Relaxed surfaces of TaIr2 (Pnma)

Miller indices refer to the conventional cell with roughly a = 5.6 Å, b = 3.9 Å, c = 8.4 Å. A slab's termination, or an adsorbate's site, needn't be the most stable one. Unless it was free, the lattice is the bulk crystal's, which may come from another functional.

A (013) slab (32 Ir and 16 Ta atoms), relaxed in RPBE:
48
Lattice="5.6178 0 0 0 14.6449 0 0 0 21.9822" pbc="T T F"
Ir 4.816 2.861 7.537
Ir 3.611 10.184 7.537
Ir 0.955 0.399 7.635
Ta 3.741 0.355 7.564
Ta 1.942 2.977 7.647
Ir 3.457 5.235 7.564
Ir 0.563 5.308 7.621
Ir 1.854 7.721 7.635
Ta 4.686 7.677 7.564
Ta 0.867 10.299 7.647
Ir 2.246 12.63 7.621
Ir 4.97 12.557 7.564
Ta 4.78 4.379 9.703
Ta 3.647 11.701 9.703
Ir 3.414 1.943 9.762
Ir 0.619 2.023 9.811
Ir 2.189 9.345 9.811
Ir 5.013 9.265 9.762
Ir 2.061 4.452 9.864
Ta 0.893 6.932 9.925
Ir 3.629 6.87 9.861
Ir 0.748 11.774 9.864
Ir 4.798 14.193 9.861
Ta 1.916 14.254 9.925
Ta 4.725 1.203 12.058
Ir 1.989 1.264 12.122
Ir 3.557 3.683 12.119
Ta 3.702 8.525 12.058
Ir 0.82 8.587 12.122
Ir 4.87 11.006 12.119
Ir 4.998 6.112 12.172
Ir 2.204 6.192 12.22
Ir 3.428 13.435 12.172
Ir 0.605 13.515 12.22
Ta 0.838 3.756 12.28
Ta 1.971 11.079 12.28
Ir 3.764 0.413 14.347
Ta 3.676 5.158 14.336
Ir 4.662 7.736 14.347
Ta 4.751 12.48 14.336
Ta 0.932 0.457 14.419
Ir 5.055 2.827 14.362
Ir 2.161 2.9 14.418
Ir 0.802 5.273 14.445
Ta 1.877 7.78 14.419
Ir 3.372 10.149 14.362
Ir 0.648 10.222 14.418
Ir 2.007 12.596 14.445

A (013) slab with O added as an adsorbate (32 Ir, 1 O and 16 Ta atoms), relaxed in RPBE with the first 24 atoms held:
49
Lattice="5.6178 0 0 0 14.6449 0 0 0 21.9822" pbc="T T F"
Ta 3.741 0.355 6.314
Ir 4.816 2.861 6.287
Ir 3.457 5.235 6.314
Ta 4.686 7.677 6.314
Ir 3.611 10.184 6.287
Ir 4.97 12.557 6.314
Ir 0.955 0.399 6.385
Ta 1.942 2.977 6.397
Ir 0.563 5.308 6.371
Ir 1.854 7.721 6.385
Ta 0.867 10.299 6.397
Ir 2.246 12.63 6.371
Ir 3.414 1.943 8.512
Ta 4.78 4.379 8.453
Ir 5.013 9.265 8.512
Ta 3.647 11.701 8.453
Ir 0.619 2.023 8.561
Ir 2.061 4.452 8.614
Ir 3.629 6.87 8.611
Ir 2.189 9.345 8.561
Ir 0.748 11.774 8.614
Ir 4.798 14.193 8.611
Ta 0.893 6.932 8.675
Ta 1.916 14.254 8.675
Ta 4.745 1.19 10.81
Ta 3.712 8.523 10.815
Ir 4.867 10.989 10.836
Ir 2.047 1.242 10.87
Ir 3.552 3.678 10.858
Ir 4.999 6.097 10.915
Ir 0.821 8.578 10.875
Ir 3.425 13.422 10.907
Ta 0.843 3.746 11.001
Ir 2.21 6.184 10.97
Ta 1.971 11.059 11.001
Ir 0.583 13.535 11.043
Ir 3.5 0.442 13.092
Ir 5.049 2.818 13.07
Ir 2.157 2.923 13.147
Ta 3.653 5.165 13.08
Ir 4.688 7.719 13.097
Ir 3.382 10.094 13.106
Ir 0.658 10.211 13.149
Ir 2.112 12.519 13.134
Ir 0.782 5.257 13.176
Ta 1.869 7.761 13.176
Ta 4.79 12.466 13.168
Ta 0.871 0.482 13.267
O 5.133 14.098 14.325

A (013) slab with O added as an adsorbate (32 Ir, 1 O and 16 Ta atoms), relaxed in RPBE with the first 24 atoms held:
49
Lattice="5.6178 0 0 0 14.6449 0 0 0 21.9822" pbc="T T F"
Ta 3.741 0.355 6.314
Ir 4.816 2.861 6.287
Ir 3.457 5.235 6.314
Ta 4.686 7.677 6.314
Ir 3.611 10.184 6.287
Ir 4.97 12.557 6.314
Ir 0.955 0.399 6.385
Ta 1.942 2.977 6.397
Ir 0.563 5.308 6.371
Ir 1.854 7.721 6.385
Ta 0.867 10.299 6.397
Ir 2.246 12.63 6.371
Ir 3.414 1.943 8.512
Ta 4.78 4.379 8.453
Ir 5.013 9.265 8.512
Ta 3.647 11.701 8.453
Ir 0.619 2.023 8.561
Ir 2.061 4.452 8.614
Ir 3.629 6.87 8.611
Ir 2.189 9.345 8.561
Ir 0.748 11.774 8.614
Ir 4.798 14.193 8.611
Ta 0.893 6.932 8.675
Ta 1.916 14.254 8.675
Ta 4.72 1.201 10.805
Ta 3.7 8.51 10.794
Ir 1.991 1.263 10.863
Ir 3.542 3.672 10.858
Ir 4.983 6.079 10.927
Ir 0.814 8.582 10.852
Ir 4.884 11.005 10.868
Ir 3.433 13.423 10.918
Ta 0.832 3.755 11.037
Ir 2.194 6.192 10.988
Ta 1.978 11.057 11.022
Ir 0.605 13.506 10.967
Ir 4.839 7.804 13.029
Ir 3.762 0.4 13.093
Ir 2.138 2.831 13.148
Ir 5.029 2.801 13.094
Ta 3.646 5.186 13.143
Ir 3.404 10.131 13.102
Ta 4.776 12.492 13.085
Ta 0.924 0.444 13.162
Ir 0.627 5.231 13.216
Ir 0.672 10.239 13.171
Ir 2.044 12.587 13.179
Ta 1.996 7.813 13.259
O 2.342 6.19 14.352

A (210) slab (32 Ir and 16 Ta atoms), relaxed in RPBE:
48
Lattice="8.4535 0 0 0 9.753 0 0 0 22.0338" pbc="T T F"
Ta 3.4 4.55 7.51
Ta 0.827 9.426 7.51
Ir 2.152 2.091 7.567
Ir 0.633 4.399 7.626
Ir 2.075 6.967 7.567
Ir 3.593 9.275 7.626
Ir 7.85 1.981 7.676
Ir 6.152 4.296 7.669
Ir 4.83 6.858 7.676
Ir 6.528 9.173 7.669
Ta 5.005 1.854 7.764
Ta 7.676 6.731 7.764
Ta 0.829 2.912 9.734
Ta 3.398 7.789 9.734
Ir 2.039 0.391 9.756
Ir 3.576 2.866 9.831
Ir 2.188 5.268 9.756
Ir 0.651 7.743 9.831
Ta 7.585 0.318 9.912
Ir 6.389 2.781 9.939
Ta 5.095 5.194 9.912
Ir 6.292 7.657 9.939
Ir 4.881 0.369 10.006
Ir 7.799 5.245 10.006
Ir 0.654 1.249 12.028
Ir 3.573 6.125 12.028
Ta 3.358 1.3 12.122
Ir 2.065 3.714 12.095
Ta 0.868 6.177 12.122
Ir 2.162 8.59 12.095
Ir 4.878 3.628 12.203
Ir 7.802 8.505 12.203
Ir 6.265 1.227 12.278
Ta 7.624 3.582 12.3
Ir 6.415 6.103 12.278
Ta 5.056 8.459 12.3
Ta 3.449 4.64 14.27
Ta 0.778 9.517 14.27
Ir 7.82 2.096 14.408
Ir 2.301 2.198 14.364
Ir 0.603 4.513 14.358
Ir 4.86 6.972 14.408
Ir 1.925 7.075 14.364
Ir 3.623 9.39 14.358
Ta 5.053 1.945 14.524
Ir 6.302 4.403 14.466
Ta 7.627 6.821 14.524
Ir 6.378 9.28 14.466

A (210) slab with O added as an adsorbate (32 Ir, 1 O and 16 Ta atoms), relaxed in RPBE with the first 24 atoms held:
49
Lattice="8.4535 0 0 0 9.753 0 0 0 22.0338" pbc="T T F"
Ir 2.152 2.091 6.317
Ta 3.4 4.55 6.26
Ir 2.075 6.967 6.317
Ta 0.827 9.426 6.26
Ir 7.85 1.981 6.426
Ir 6.152 4.296 6.419
Ir 0.633 4.399 6.376
Ir 4.83 6.858 6.426
Ir 6.528 9.173 6.419
Ir 3.593 9.275 6.376
Ta 5.005 1.854 6.514
Ta 7.676 6.731 6.514
Ir 2.039 0.391 8.506
Ta 0.829 2.912 8.484
Ir 2.188 5.268 8.506
Ta 3.398 7.789 8.484
Ir 3.576 2.866 8.581
Ir 0.651 7.743 8.581
Ta 7.585 0.318 8.662
Ir 6.389 2.781 8.689
Ta 5.095 5.194 8.662
Ir 6.292 7.657 8.689
Ir 4.881 0.369 8.756
Ir 7.799 5.245 8.756
Ir 0.635 1.242 10.763
Ir 2.055 3.707 10.834
Ir 3.503 6.13 10.817
Ir 2.154 8.598 10.834
Ta 3.342 1.308 10.878
Ir 4.873 3.641 10.935
Ta 0.821 6.191 10.885
Ir 6.276 1.228 11.011
Ir 6.386 6.091 11.007
Ta 5.045 8.462 11.021
Ir 7.818 8.488 11.025
Ta 7.613 3.58 11.05
Ta 3.45 4.614 13.03
Ir 2.263 2.201 13.112
Ir 0.587 4.517 13.079
Ir 2.123 6.935 13.095
Ir 3.598 9.413 13.082
Ta 0.815 9.519 13.102
Ir 7.804 2.076 13.156
Ir 6.278 4.409 13.206
Ir 4.919 7.001 13.152
Ir 6.273 9.349 13.172
Ta 5.041 1.975 13.269
Ta 7.595 6.863 13.356
O 0.526 7.95 14.335

A (210) slab with O added as an adsorbate (32 Ir, 1 O and 16 Ta atoms), relaxed in RPBE with the first 24 atoms held:
49
Lattice="8.4535 0 0 0 9.753 0 0 0 22.0338" pbc="T T F"
Ir 2.152 2.091 6.317
Ta 3.4 4.55 6.26
Ir 2.075 6.967 6.317
Ta 0.827 9.426 6.26
Ir 7.85 1.981 6.426
Ir 6.152 4.296 6.419
Ir 0.633 4.399 6.376
Ir 4.83 6.858 6.426
Ir 6.528 9.173 6.419
Ir 3.593 9.275 6.376
Ta 5.005 1.854 6.514
Ta 7.676 6.731 6.514
Ir 2.039 0.391 8.506
Ta 0.829 2.912 8.484
Ir 2.188 5.268 8.506
Ta 3.398 7.789 8.484
Ir 3.576 2.866 8.581
Ir 0.651 7.743 8.581
Ta 7.585 0.318 8.662
Ir 6.389 2.781 8.689
Ta 5.095 5.194 8.662
Ir 6.292 7.657 8.689
Ir 4.881 0.369 8.756
Ir 7.799 5.245 8.756
Ir 0.636 1.229 10.772
Ir 2.055 3.698 10.829
Ir 3.537 6.126 10.804
Ir 2.15 8.597 10.835
Ta 3.337 1.307 10.879
Ir 4.878 3.645 10.924
Ta 0.82 6.187 10.871
Ir 6.261 1.228 11.011
Ta 7.618 3.578 11.049
Ir 6.383 6.089 11.002
Ta 5.047 8.471 11.035
Ir 7.812 8.485 11.029
Ta 3.463 4.598 13.021
Ir 2.142 6.938 13.047
Ir 7.808 2.082 13.141
Ir 2.271 2.201 13.119
Ir 0.586 4.541 13.079
Ir 3.572 9.379 13.089
Ta 0.83 9.498 13.126
Ir 6.278 4.392 13.205
Ir 4.936 6.969 13.15
Ir 6.241 9.379 13.186
Ta 5.039 1.972 13.262
Ta 7.652 6.845 13.38
O 0.056 8.256 14.462
